Relaxed structures: Pnnm PtGe2(010) on P63/mmc InGaO3(11-20)

4 cells of PtGe2(010) on 1 of InGaO3(11-20), with [100] along [1-100]; the film is strained by +2.3% and −0.1% in the plane and −0.6% along its normal. The learned potential PET-MAD placed the film on the substrate, for up to three pairs of terminations. DFT then relaxed up to 6 Å on each side of the interface, with the rest of the substrate held and the rest of the film rigid, and the same atoms of each slab alone.

The interface (22 Ga, 32 Ge, 22 In, 66 O and 16 Pt atoms), relaxed in r2SCAN+rVV10:
158
Lattice="5.753 0 0 0 12.0271 0 0 0 43.2" pbc="T T F"
O 3.847 4.84 7.002
O 1.907 10.853 7.006
O 4.141 1.071 7.05
O 0.245 3.335 7.109
O 1.613 7.084 7.05
O 5.511 9.346 7.107
In 0.028 5.654 7.207
In 5.726 11.667 7.206
Ga 4.187 2.96 7.283
Ga 1.568 8.974 7.282
In 2.872 0.064 8.626
O 0.965 1.006 8.646
In 2.881 6.08 8.625
O 4.788 7.021 8.646
Ga 1.085 2.981 8.738
Ga 4.669 8.995 8.736
O 2.98 2.9 8.751
O 2.774 8.911 8.751
O 1.109 4.961 8.911
O 4.646 10.973 8.91
In 5.741 0.053 10.417
O 3.823 1.057 10.421
O 0.05 2.939 10.372
Ga 3.882 3.018 10.432
O 3.876 4.973 10.367
In 0.012 6.068 10.417
O 1.93 7.071 10.421
Ga 1.872 9.032 10.432
O 5.703 8.95 10.371
O 1.877 10.986 10.367
In 2.877 0 12.054
O 0.959 1.052 12.054
Ga 0.959 3.007 12.054
O 2.877 3.007 12.054
O 0.959 4.962 12.054
In 2.877 6.014 12.054
O 4.794 7.065 12.054
O 2.877 9.02 12.054
Ga 4.794 9.02 12.054
O 4.794 10.976 12.054
In 0 0 13.715
O 3.835 1.052 13.715
O 0 3.007 13.715
Ga 3.835 3.007 13.715
O 3.835 4.962 13.715
In 0 6.014 13.715
O 1.918 7.065 13.715
O 0 9.02 13.715
Ga 1.918 9.02 13.715
O 1.918 10.976 13.715
In 2.877 0 15.376
O 0.959 1.052 15.376
Ga 0.959 3.007 15.376
O 2.877 3.007 15.376
O 0.959 4.962 15.376
In 2.877 6.014 15.376
O 4.794 7.065 15.376
O 2.877 9.02 15.376
Ga 4.794 9.02 15.376
O 4.794 10.976 15.376
In 0 0 17.036
O 3.835 1.052 17.036
O 0 3.007 17.036
Ga 3.835 3.007 17.036
O 3.835 4.962 17.036
In 0 6.014 17.036
O 1.918 7.065 17.036
O 0 9.02 17.036
Ga 1.918 9.02 17.036
O 1.918 10.976 17.036
In 2.877 0 18.697
O 0.959 1.052 18.697
Ga 0.959 3.007 18.697
O 2.877 3.007 18.697
O 0.959 4.962 18.697
In 2.877 6.014 18.697
O 4.794 7.065 18.697
O 2.877 9.02 18.697
Ga 4.794 9.02 18.697
O 4.794 10.976 18.697
O 3.835 1.058 20.343
Ga 3.858 3.02 20.288
Ga 1.898 9.032 20.277
O 5.747 8.996 20.345
In 5.736 0.024 20.384
O 0.017 2.987 20.355
O 3.859 4.979 20.416
In 0.016 6.018 20.394
O 1.906 7.058 20.354
O 1.884 10.995 20.405
O 2.992 8.932 21.785
O 2.824 2.912 21.854
Ga 0.944 2.976 22.007
O 1.075 5.018 22.032
Ga 4.853 8.992 22.005
O 4.666 11.072 22.002
In 2.833 0.086 22.072
In 2.893 6.103 22.089
O 0.908 0.965 22.168
O 4.86 6.964 22.189
Ga 3.817 2.976 23.419
Ga 2.045 9.038 23.378
O 0.273 9.382 23.376
O 5.595 3.263 23.46
In 5.702 5.599 23.833
In 5.608 11.668 23.841
O 2.536 7.359 23.909
O 3.346 1.281 23.96
O 3.289 4.667 23.975
O 2.85 10.576 23.982
Ge 2.655 1.369 25.732
Ge 2.654 4.517 25.763
Ge 2.546 7.364 25.787
Ge 2.615 10.555 25.827
Pt 0.686 12.023 26.328
Pt 0.818 2.92 26.35
Pt 0.677 5.857 26.353
Pt 0.796 8.991 26.423
Ge 4.628 7.452 27.13
Ge 4.611 1.483 27.18
Ge 4.614 4.387 27.204
Ge 4.637 10.462 27.191
Ge 1.663 2.944 28.706
Ge 1.635 5.93 28.679
Ge 1.676 8.96 28.735
Ge 1.637 11.986 28.672
Pt 3.551 1.441 29.435
Pt 3.551 4.443 29.446
Pt 3.541 7.429 29.407
Pt 3.549 10.489 29.434
Ge 5.425 2.942 30.205
Ge 5.431 5.952 30.216
Ge 5.404 8.952 30.196
Ge 5.436 11.971 30.217
Ge 2.52 1.44 31.712
Ge 2.52 4.447 31.712
Ge 2.52 7.454 31.712
Ge 2.52 10.461 31.712
Pt 0.654 2.944 32.517
Pt 0.654 5.951 32.517
Pt 0.654 8.957 32.517
Pt 0.654 11.964 32.517
Ge 4.504 1.44 33.239
Ge 4.504 4.446 33.239
Ge 4.504 7.453 33.239
Ge 4.504 10.46 33.239
Ge 1.714 2.94 34.81
Ge 1.714 5.947 34.81
Ge 1.714 8.953 34.81
Ge 1.714 11.96 34.81
Pt 3.587 1.439 35.522
Pt 3.587 4.446 35.522
Pt 3.587 7.452 35.522
Pt 3.587 10.459 35.522
Ge 5.418 2.945 36.202
Ge 5.418 5.952 36.202
Ge 5.418 8.959 36.202
Ge 5.418 11.966 36.202

The strained slab of Pnnm PtGe2(010) alone (32 Ge and 16 Pt atoms), relaxed in r2SCAN+rVV10:
48
Lattice="5.753 0 0 0 12.0271 0 0 0 24" pbc="T T F"
Ge 2.551 4.587 6.682
Ge 2.551 10.322 6.682
Ge 2.587 7.456 6.866
Ge 2.428 1.441 7.538
Pt 0.734 3.269 7.721
Pt 0.725 6.05 7.666
Pt 0.724 8.86 7.667
Pt 0.735 11.641 7.72
Ge 4.837 1.441 8.298
Ge 4.481 4.553 8.294
Ge 4.537 7.455 8.336
Ge 4.48 10.357 8.294
Ge 1.667 5.955 9.91
Ge 1.667 8.957 9.91
Ge 1.679 2.987 9.959
Ge 1.678 11.925 9.959
Pt 3.576 1.443 10.563
Pt 3.569 4.492 10.648
Pt 3.557 7.456 10.64
Pt 3.568 10.421 10.648
Ge 5.423 2.953 11.429
Ge 5.448 5.961 11.432
Ge 5.448 8.951 11.432
Ge 5.423 11.96 11.429
Ge 2.544 1.444 12.929
Ge 2.544 4.45 12.929
Ge 2.544 7.457 12.929
Ge 2.544 10.464 12.929
Pt 0.678 2.947 13.734
Pt 0.678 5.954 13.734
Pt 0.678 8.961 13.734
Pt 0.678 11.968 13.734
Ge 4.528 1.443 14.456
Ge 4.528 4.45 14.456
Ge 4.528 7.456 14.456
Ge 4.528 10.463 14.456
Ge 1.738 2.943 16.027
Ge 1.738 5.95 16.027
Ge 1.738 8.957 16.027
Ge 1.738 11.963 16.027
Pt 3.611 1.442 16.739
Pt 3.611 4.449 16.739
Pt 3.611 7.456 16.739
Pt 3.611 10.462 16.739
Ge 5.442 2.949 17.419
Ge 5.442 5.955 17.419
Ge 5.442 8.962 17.419
Ge 5.442 11.969 17.419
